Relaxed crystal structures

PbTi(PO4)2 (C2/c), relaxed in r2SCAN:
{"group": "C2/c", "cell": {"a": 16.719, "b": 5.181, "c": 8.246, "beta": 116.2}, "sites": [["Pb", "4e", 0, 0.6622, 0.25], ["Ti", "4c", 0.25, 0.25, 0], ["P", "8f", 0.1442, 0.2375, 0.2586], ["O", "8f", 0.0505, 0.2922, 0.1138], ["O", "8f", 0.1479, 0.0246, 0.8513], ["O", "8f", 0.1689, 0.4555, 0.4024], ["O", "8f", 0.2143, 0.2314, 0.1866]]}

LiAg3Ti2O6 (C2/m), relaxed in r2SCAN:
{"group": "C2/m", "cell": {"a": 5.216, "b": 9.008, "c": 6.454, "beta": 105.67}, "sites": [["Li", "2a", 0, 0, 0], ["Ti", "4g", 0, 0.3331, 0], ["Ag", "2d", 0, 0.5, 0.5], ["Ag", "4h", 0, 0.1667, 0.5], ["O", "4i", 0.418, 0, 0.1667], ["O", "8j", 0.375, 0.3205, 0.1654]]}

LiAg3PbTiO6 (C2), relaxed in r2SCAN:
{"group": "C2", "cell": {"a": 5.462, "b": 9.438, "c": 6.55, "beta": 106.13}, "sites": [["Li", "2a", 0, 0, 0], ["Ti", "2a", 0, 0.3326, 0], ["Pb", "2a", 0, 0.6664, 0], ["Ag", "2b", 0, 0.4939, 0.5], ["Ag", "2b", 0, 0.1697, 0.5], ["Ag", "2b", 0, 0.835, 0.5], ["O", "4c", 0.4097, 0.9861, 0.1709], ["O", "4c", 0.9009, 0.1812, 0.1701], ["O", "4c", 0.8602, 0.8306, 0.1707]]}

LiAu3Ti2O6 (C2/m), relaxed in r2SCAN:
{"group": "C2/m", "cell": {"a": 5.251, "b": 9.053, "c": 6.397, "beta": 105.84}, "sites": [["Li", "2a", 0, 0, 0], ["Ti", "4g", 0, 0.333, 0], ["Au", "2d", 0, 0.5, 0.5], ["Au", "4h", 0, 0.1679, 0.5], ["O", "4i", 0.418, 0, 0.1671], ["O", "8j", 0.375, 0.3214, 0.1653]]}

LiAgAu2Ti2O6 (C2/m), relaxed in r2SCAN:
{"group": "C2/m", "cell": {"a": 5.224, "b": 9.049, "c": 6.472, "beta": 107.01}, "sites": [["Li", "2a", 0, 0, 0], ["Ti", "4g", 0, 0.3378, 0], ["Ag", "2d", 0, 0.5, 0.5], ["Au", "4h", 0, 0.1709, 0.5], ["O", "4i", 0.409, 0, 0.1572], ["O", "8j", 0.3784, 0.3194, 0.1698]]}

NaAgAu2Ti2O6 (C2/m), relaxed in r2SCAN:
{"group": "C2/m", "cell": {"a": 5.402, "b": 9.244, "c": 6.526, "beta": 108.14}, "sites": [["Na", "2a", 0, 0, 0], ["Ti", "4g", 0, 0.3379, 0], ["Ag", "2d", 0, 0.5, 0.5], ["Au", "4h", 0, 0.1781, 0.5], ["O", "4i", 0.4402, 0, 0.1639], ["O", "8j", 0.3669, 0.3087, 0.1717]]}

NaAgAu2Ti2O6 (Cmcm), relaxed in r2SCAN:
{"group": "Cmcm", "cell": {"a": 9.239, "b": 5.394, "c": 12.403}, "sites": [["Na", "4a", 0, 0, 0], ["Ti", "8e", 0.3385, 0, 0], ["Ag", "4c", 0, 0.2901, 0.25], ["Au", "8g", 0.3218, 0.3094, 0.25], ["O", "8f", 0, 0.3755, 0.0813], ["O", "16h", 0.3088, 0.303, 0.086]]}

NaAgAu2Ti2O6 (C2), relaxed in r2SCAN:
{"group": "C2", "cell": {"a": 5.358, "b": 9.299, "c": 6.417, "beta": 104.94}, "sites": [["Na", "2a", 0, 0, 0], ["Ti", "2a", 0, 0.3296, 0], ["Ti", "2a", 0, 0.6675, 0], ["Ag", "2b", 0, 0.1591, 0.5], ["Au", "2b", 0, 0.4985, 0.5], ["Au", "2b", 0, 0.8244, 0.5], ["O", "4c", 0.4444, 0, 0.1738], ["O", "4c", 0.366, 0.3111, 0.1745], ["O", "4c", 0.3573, 0.6932, 0.1599]]}

LiAgAu2Ti2O6 (Cmcm), relaxed in r2SCAN:
{"group": "Cmcm", "cell": {"a": 9.053, "b": 5.218, "c": 12.377}, "sites": [["Li", "4a", 0, 0, 0], ["Ti", "8e", 0.338, 0, 0], ["Ag", "4c", 0, 0.3064, 0.25], ["Au", "8g", 0.3289, 0.3189, 0.25], ["O", "8f", 0, 0.3504, 0.0782], ["O", "16h", 0.3193, 0.3172, 0.085]]}

LiAgAu2Ti2O6 (C2), relaxed in r2SCAN:
{"group": "C2", "cell": {"a": 5.243, "b": 9.027, "c": 6.403, "beta": 104.93}, "sites": [["Li", "2a", 0, 0, 0], ["Ti", "2a", 0, 0.3276, 0], ["Ti", "2a", 0, 0.6661, 0], ["Ag", "2b", 0, 0.1587, 0.5], ["Au", "2b", 0, 0.4972, 0.5], ["Au", "2b", 0, 0.8293, 0.5], ["O", "4c", 0.4208, -0.0016, 0.1711], ["O", "4c", 0.3768, 0.3221, 0.17], ["O", "4c", 0.3679, 0.6791, 0.1564]]}

LiAgAu2Ti2O6 (C2/m), relaxed in r2SCAN:
{"group": "C2/m", "cell": {"a": 15.653, "b": 3.01, "c": 9.223, "beta": 137.65}, "sites": [["Li", "2a", 0, 0, 0], ["Ti", "4i", 0.3407, 0, 0.0003], ["Ag", "2c", 0, 0, 0.5], ["Au", "4i", 0.6581, 0, 0.491], ["O", "4i", 0.1972, 0, 0.1806], ["O", "4i", 0.8462, 0, 0.1491], ["O", "4i", 0.5076, 0, 0.1671]]}

LiAgAu2Ti2O6 (Ama2), relaxed in r2SCAN:
{"group": "Ama2", "cell": {"a": 12.377, "b": 5.228, "c": 9.035}, "sites": [["Li", "4a", 0, 0, 0], ["Ti", "4a", 0, 0, 0.328], ["Ti", "4a", 0, 0, 0.666], ["Au", "4b", 0.25, 0.3473, 0.9972], ["Au", "4b", 0.25, 0.3376, 0.3291], ["Ag", "4b", 0.25, 0.3461, 0.6584], ["O", "8c", 0.0849, 0.3623, 0.9986], ["O", "8c", 0.085, 0.3247, 0.3222], ["O", "8c", 0.0783, 0.3193, 0.6795]]}
